Relaxed structures: P63mc ZnO(10-10) on Cmc21 Si2N2O(110)

3 cells of ZnO(10-10) on 2 of Si2N2O(110), with [0001] along [1-10]; the film is strained by +0.3% and +0.0% in the plane and −0.2% along its normal. The learned potential PET-MAD placed the film on the substrate, for up to three pairs of terminations. DFT then relaxed up to 6 Å on each side of the interface, with the rest of the substrate held and the rest of the film rigid, and the same atoms of each slab alone.

The interface (32 N, 64 O, 32 Si and 48 Zn atoms), relaxed in r2SCAN+rVV10:
176
Lattice="0 5.2174 0 -9.6977 0 0 0 0 53.76" pbc="T T F"
N -8.97 2.259 7.381
N -4.121 2.259 7.381
Si -7.467 2.621 7.797
Si -2.618 2.621 7.797
O -6.883 4.103 7.908
O -2.034 4.103 7.908
N -6.517 1.462 8.54
N -1.668 1.462 8.54
Si -9.67 1.683 8.781
Si -4.821 1.683 8.781
Si -7.272 0.007 9.06
Si -2.423 0.007 9.06
N -8.953 0.19 9.348
N -4.104 0.19 9.348
O -9.477 2.77 10.015
O -4.628 2.77 10.015
Si -4.852 4.314 10.466
Si -0.003 4.314 10.466
N -6.53 4.71 10.524
N -1.681 4.71 10.524
N -8.95 4.506 12.005
N -4.102 4.506 12.005
Si -7.278 4.879 12.068
Si -2.429 4.879 12.068
O -7.019 1.174 12.599
O -2.17 1.174 12.599
N -6.524 3.775 13.159
N -1.675 3.775 13.159
Si -4.85 4.005 13.475
Si -0.001 4.005 13.475
Si -7.274 2.328 13.713
Si -2.425 2.328 13.713
N -8.948 2.558 14.029
N -4.1 2.558 14.029
O -9.443 5.16 14.59
O -4.594 5.16 14.59
Si -4.85 1.455 15.125
Si -0.001 1.455 15.125
N -6.524 1.84 15.19
N -1.675 1.84 15.19
N -8.948 1.605 16.667
N -4.1 1.605 16.667
Si -7.274 1.991 16.732
Si -2.425 1.991 16.732
O -7.019 3.503 17.267
O -2.17 3.503 17.267
N -6.524 0.887 17.828
N -1.675 0.887 17.828
Si -4.85 1.118 18.144
Si -0.001 1.118 18.144
Si -7.274 4.658 18.381
Si -2.425 4.658 18.381
N -8.948 4.888 18.698
N -4.1 4.888 18.698
O -9.443 2.272 19.258
O -4.594 2.272 19.258
Si -4.85 3.78 19.79
Si -0.002 3.785 19.796
N -6.522 4.149 19.845
N -1.673 4.204 19.867
N -8.943 3.913 21.338
N -4.094 3.903 21.34
Si -7.266 4.304 21.388
Si -2.418 4.293 21.422
O -7.055 0.625 21.842
O -2.135 0.506 22.134
N -1.674 3.128 22.422
N -6.503 3.193 22.476
Si -4.826 3.319 22.785
Si -0.024 3.392 22.782
Si -7.251 1.727 23.035
Si -2.354 1.74 23.187
N -4.064 1.901 23.445
N -8.902 2.007 23.389
O -9.582 4.557 23.941
O -4.535 4.426 23.973
Si -4.946 0.763 24.413
N -6.538 1.189 24.439
Si -9.674 0.913 24.48
N -1.517 1.616 24.661
O -8.767 0.615 25.857
Zn -1.735 3.265 25.921
O -4.738 0.512 26.034
Zn -8.422 3.895 26.023
Zn -4.938 3.731 26.088
Zn -6.81 1.29 26.484
O -6.715 3.305 26.685
O -1.742 4.995 26.745
O -3.464 2.898 26.908
Zn -3.159 0.98 27.024
O -0.045 2.929 26.998
Zn -0.397 1.038 27.25
O -6.729 0.641 28.421
Zn -3.424 3.747 28.716
Zn -6.689 3.87 28.651
Zn -0.233 3.758 28.781
O -3.525 0.479 28.899
O -0.16 0.478 29.05
Zn -5.169 1.197 29.618
O -8.229 3.184 29.646
O -5.122 3.177 29.614
Zn -1.885 1.147 29.712
Zn -8.182 1.219 29.676
O -1.844 3.106 29.673
O -8.303 0.545 31.524
O -5.07 0.545 31.524
O -1.838 0.545 31.524
Zn -8.303 3.788 31.522
Zn -5.07 3.788 31.522
Zn -1.838 3.788 31.522
Zn -6.687 1.179 32.453
Zn -3.454 1.179 32.453
Zn -0.221 1.179 32.453
O -6.687 3.154 32.451
O -3.454 3.154 32.451
O -0.222 3.154 32.451
O -6.687 0.545 34.319
O -3.454 0.545 34.319
O -0.221 0.545 34.319
Zn -6.687 3.788 34.316
Zn -3.454 3.788 34.316
Zn -0.222 3.788 34.316
Zn -8.303 1.179 35.248
Zn -5.07 1.179 35.248
Zn -1.838 1.179 35.248
O -8.303 3.154 35.245
O -5.07 3.154 35.245
O -1.838 3.154 35.245
O -8.303 0.545 37.113
O -5.07 0.545 37.113
O -1.838 0.545 37.113
Zn -8.303 3.788 37.111
Zn -5.07 3.788 37.111
Zn -1.838 3.788 37.111
Zn -6.687 1.179 38.042
Zn -3.454 1.179 38.042
Zn -0.221 1.179 38.042
O -6.687 3.154 38.04
O -3.454 3.154 38.04
O -0.222 3.154 38.04
O -6.687 0.545 39.908
O -3.454 0.545 39.908
O -0.221 0.545 39.908
Zn -6.687 3.788 39.905
Zn -3.454 3.788 39.905
Zn -0.222 3.788 39.905
Zn -8.303 1.179 40.837
Zn -5.07 1.179 40.837
Zn -1.838 1.179 40.837
O -8.303 3.154 40.834
O -5.07 3.154 40.834
O -1.838 3.154 40.834
O -8.304 0.529 42.689
O -5.072 0.529 42.689
O -1.839 0.529 42.689
Zn -8.304 3.765 42.719
Zn -5.071 3.765 42.719
Zn -1.839 3.765 42.719
Zn -6.688 1.188 43.562
Zn -3.455 1.188 43.562
Zn -0.223 1.188 43.562
O -6.688 3.148 43.633
O -3.455 3.148 43.633
O -0.222 3.148 43.633
O -6.693 0.53 45.464
O -3.461 0.53 45.464
O -0.228 0.53 45.464
Zn -6.689 3.782 45.588
Zn -3.457 3.782 45.588
Zn -0.224 3.782 45.588
Zn -8.31 1.354 46.063
Zn -5.077 1.354 46.063
Zn -1.845 1.354 46.063
O -8.306 3.165 46.384
O -5.074 3.165 46.384
O -1.841 3.165 46.384

The strained slab of P63mc ZnO(10-10) alone (48 O and 48 Zn atoms), relaxed in r2SCAN+rVV10:
96
Lattice="0 5.2174 0 -9.6977 0 0 0 0 33.6" pbc="T T F"
O -8.298 0.547 6.596
O -5.065 0.546 6.597
O -1.833 0.546 6.597
Zn -8.298 3.951 6.915
Zn -5.066 3.951 6.914
Zn -1.834 3.951 6.914
Zn -6.681 1.162 7.393
Zn -3.449 1.162 7.393
Zn -0.216 1.162 7.393
O -6.681 3.129 7.513
O -3.45 3.129 7.512
O -0.217 3.13 7.512
O -6.68 0.525 9.345
O -3.447 0.526 9.345
O -0.215 0.526 9.345
Zn -6.681 3.782 9.417
Zn -3.449 3.782 9.417
Zn -0.216 3.782 9.417
Zn -8.296 1.141 10.261
Zn -5.064 1.141 10.261
Zn -1.831 1.141 10.261
O -8.297 3.123 10.288
O -5.065 3.123 10.288
O -1.832 3.123 10.288
O -8.297 0.527 12.144
O -5.064 0.527 12.144
O -1.831 0.527 12.144
Zn -8.297 3.769 12.141
Zn -5.064 3.769 12.141
Zn -1.831 3.769 12.141
Zn -6.68 1.161 13.073
Zn -3.448 1.161 13.073
Zn -0.215 1.161 13.073
O -6.68 3.136 13.07
O -3.448 3.136 13.07
O -0.215 3.136 13.07
O -6.68 0.527 14.938
O -3.448 0.527 14.938
O -0.215 0.527 14.938
Zn -6.68 3.769 14.935
Zn -3.448 3.769 14.935
Zn -0.215 3.769 14.935
Zn -8.297 1.161 15.867
Zn -5.064 1.161 15.867
Zn -1.831 1.161 15.867
O -8.297 3.136 15.864
O -5.064 3.136 15.864
O -1.831 3.136 15.864
O -8.297 0.527 17.733
O -5.064 0.527 17.733
O -1.831 0.527 17.733
Zn -8.297 3.769 17.73
Zn -5.064 3.769 17.73
Zn -1.831 3.769 17.73
Zn -6.68 1.161 18.662
Zn -3.448 1.161 18.662
Zn -0.215 1.161 18.662
O -6.68 3.136 18.659
O -3.448 3.136 18.659
O -0.215 3.136 18.659
O -6.68 0.527 20.527
O -3.448 0.527 20.527
O -0.215 0.527 20.527
Zn -6.68 3.769 20.524
Zn -3.448 3.769 20.524
Zn -0.215 3.769 20.524
Zn -8.297 1.161 21.456
Zn -5.064 1.161 21.456
Zn -1.831 1.161 21.456
O -8.297 3.136 21.453
O -5.064 3.136 21.453
O -1.831 3.136 21.453
O -8.298 0.511 23.309
O -5.065 0.511 23.309
O -1.833 0.511 23.309
Zn -8.298 3.747 23.338
Zn -5.065 3.747 23.338
Zn -1.833 3.747 23.338
Zn -6.682 1.17 24.181
Zn -3.449 1.17 24.181
Zn -0.217 1.17 24.181
O -6.681 3.13 24.252
O -3.449 3.13 24.252
O -0.216 3.13 24.252
O -6.687 0.512 26.083
O -3.455 0.512 26.083
O -0.222 0.512 26.083
Zn -6.683 3.764 26.208
Zn -3.451 3.764 26.208
Zn -0.218 3.764 26.208
Zn -8.304 1.336 26.682
Zn -5.071 1.336 26.682
Zn -1.839 1.336 26.682
O -8.3 3.147 27.004
O -5.067 3.147 27.004
O -1.835 3.147 27.004
